Y4P2Se2S (P-42m)

This crystal was built from Y4P2Se3 (P-43m; itself a randomly generated crystal) by replacing 33.3% of the Se by S in an ordered pattern.

Structure relaxed by PBE in the program GPAW. Also run on that structure: the hybrid HSE06 (VASP) and r2SCAN (VASP). Relaxed separately: the machine-learned potential PET-MAD-S 1.6.

Computing times, on virtual CPUs of a shared server
Method | k-points | One run
PBE (GPAW) | 4×4×4 | 5.5 min on 2 CPUs
r2SCAN (VASP) | 4×4×4 | not given
HSE06 (VASP) | 2×2×2 | not given
PET-MAD-S 1.6 | n/a | under 1 s on 1 CPU
One run is the wall time to compute the 9-atom cell from scratch, at fixed geometry with those k-points, plus any analysis of its bands, orbitals and charges, which differs between methods.

The formation energy's elemental references include orthorhombic P and the S8 molecule.

The crystal is tetragonal (P-42m). Its primitive cell in POSCAR format:
Y4P2Se2S
1.0
6.5398 0 0
0 6.553 0
0 0 6.553
P S Se Y
2 1 2 4
Direct
0 0 0
0.5 0.5 0.5
0.5 0 0
0 0.5 0
0 0 0.5
0.759 0.772 0.228
0.241 0.228 0.228
0.759 0.228 0.772
0.241 0.772 0.772

Y has 2 P at 2.64 to 3.04, 1 S at 2.71 and 2 Se at 2.81 Å.

Band gap (eV): PBE gives 0.14, HSE06 gives 0.64, r2SCAN gives 0.28
Formation energy (eV/atom): PBE gives −1.281, PET-MAD-S 1.6 gives −1.520
Volume per atom (Å³): PBE gives 31.20, PET-MAD-S 1.6 gives 31.13
Bulk modulus (GPa): PBE gives 43, PET-MAD-S 1.6 gives 50
Shear modulus (GPa): PBE gives 7, PET-MAD-S 1.6 gives 10
Debye temperature from elasticity (K): PBE gives 155, PET-MAD-S 1.6 gives 176

The PBE gap is so narrow that the bands may be crossed or inverted.

At 0 K, PBE finds no imaginary vibration at the zone centre, though PET-MAD-S 1.6 finds a vibration that is very soft or unstable.